Relaxed structures: R-3c AlF3(01-12) on I-42m Zr3GeO8(001)

1 cell of AlF3(01-12) on 1 of Zr3GeO8(001), with [01-1-1] along [100]; the film is strained by +4.5% and +0.2% in the plane and +0.5% along its normal. The learned potential PET-MAD placed the film on the substrate, for up to three pairs of terminations. DFT then relaxed up to 6 Å on each side of the interface, with the rest of the substrate held and the rest of the film rigid, and the same atoms of each slab alone.

The strained slab of R-3c AlF3(01-12) alone (12 Al and 36 F atoms), relaxed in r2SCAN+rVV10:
48
Lattice="5.0088 0 0 0 5.0088 0 0 0 34.56" pbc="T T F"
F 4.208 4.586 6.769
F 0.665 1.151 8.225
F 3.123 1.412 8.252
Al 4.266 4.969 8.384
Al 1.77 2.433 8.713
F 0.428 3.572 8.762
F 2.844 3.833 8.791
F 4.318 0.299 10.244
F 1.796 1.987 10.385
F 3.278 3.511 11.763
F 0.777 3.85 11.777
Al 4.365 4.936 12.023
Al 1.863 2.434 12.104
F 2.955 1.01 12.354
F 0.439 1.345 12.363
F 1.935 2.884 13.81
F 4.404 4.519 13.813
F 0.975 0.99 15.247
F 3.481 1.405 15.261
Al 2.024 2.45 15.549
Al 4.531 4.956 15.548
F 0.569 3.499 15.84
F 3.086 3.905 15.854
F 4.638 0.379 17.284
F 2.098 2.014 17.287
F 3.677 3.494 18.721
F 1.175 3.909 18.735
Al 2.224 2.452 19.022
Al 4.727 4.955 19.023
F 3.272 0.995 19.314
F 0.78 1.401 19.328
F 2.332 2.884 20.758
F 4.8 4.519 20.761
F 1.371 0.99 22.195
F 3.878 1.405 22.209
Al 2.421 2.444 22.541
Al 4.923 4.949 22.463
F 0.972 3.508 22.794
F 3.482 3.896 22.81
F 4.999 0.393 24.179
F 2.469 2.071 24.322
F 3.948 3.54 25.777
F 1.356 3.811 25.82
Al 0.009 4.947 25.848
Al 2.524 2.408 26.195
F 3.661 0.951 26.323
F 1.11 1.223 26.351
F 2.59 2.797 27.815

The interface (12 Al, 36 F, 4 Ge, 32 O and 12 Zr atoms), relaxed in r2SCAN+rVV10:
96
Lattice="5.0088 0 0 0 5.0088 0 0 0 56" pbc="T T F"
O 1.334 1.342 7.235
O 3.663 3.671 7.234
Ge 2.499 2.505 7.941
Zr 5.003 0.002 8.171
O 3.58 1.425 8.902
O 1.418 3.585 8.903
O 0.961 0.966 9.837
O 4.038 4.044 9.836
Zr 2.501 0.003 10.727
Zr 5.007 2.507 10.727
O 3.478 1.532 11.657
O 1.53 3.48 11.656
O 1.069 1.069 12.419
O 3.94 3.94 12.419
Ge 0 0 13.356
Zr 2.504 2.504 13.356
O 3.94 1.069 14.293
O 1.069 3.94 14.293
O 1.519 1.519 15.018
O 3.49 3.49 15.018
Zr 2.504 0 15.97
Zr 0 2.504 15.97
O 4.023 0.986 16.922
O 0.986 4.023 16.922
O 1.435 1.435 17.646
O 3.573 3.573 17.646
Zr 0 0 18.583
Ge 2.504 2.504 18.583
O 3.573 1.435 19.52
O 1.435 3.573 19.52
O 0.986 0.986 20.245
O 4.023 4.023 20.245
Zr 2.504 0 21.197
Zr 0 2.504 21.197
O 1.533 3.458 22.096
O 3.513 1.522 22.179
O 1.095 1.041 22.883
O 3.864 4 22.913
Ge 5.003 0.013 23.815
Zr 2.505 2.516 23.819
O 0.952 3.748 24.568
O 4.026 1.095 24.841
O 1.595 1.485 25.455
O 3.438 3.516 25.676
Zr 0.137 2.591 26.372
Zr 2.637 0.15 26.543
O 0.94 4.284 27.017
O 4.001 1.208 27.694
F 1.48 2.116 28.01
F 2.871 4.245 28.977
F 0.369 4.386 29.384
Al 4.103 0.659 29.485
Al 1.566 3.037 29.591
F 2.754 1.749 29.969
F 0.209 1.947 30.026
F 4.031 0.125 31.25
F 1.715 3.561 31.284
F 0.592 1.661 32.692
F 3.099 1.998 32.736
Al 4.176 0.57 32.995
Al 1.686 3.08 33.024
F 0.261 4.161 33.271
F 2.767 4.499 33.355
F 4.253 0.996 34.751
F 1.713 2.631 34.755
F 3.292 4.111 36.189
F 0.79 4.526 36.203
Al 4.342 0.563 36.49
Al 1.84 3.069 36.489
F 2.887 1.612 36.781
F 0.395 2.018 36.796
F 4.415 0.127 38.228
F 1.947 3.501 38.225
F 0.986 1.607 39.663
F 3.493 2.022 39.677
Al 4.542 0.564 39.963
Al 2.036 3.068 39.964
F 0.58 4.116 40.255
F 3.098 4.522 40.27
F 4.649 0.996 41.699
F 2.109 2.631 41.702
F 3.689 4.111 43.137
F 1.187 4.526 43.151
Al 2.232 3.061 43.405
Al 4.739 0.557 43.482
F 3.29 1.62 43.735
F 0.791 2.009 43.752
F 2.308 3.514 45.12
F 4.786 0.183 45.263
F 1.257 1.653 46.718
F 3.673 1.923 46.761
Al 2.327 3.059 46.789
Al 4.841 0.521 47.137
F 0.97 4.072 47.264
F 3.428 4.345 47.293
F 4.907 0.909 48.756
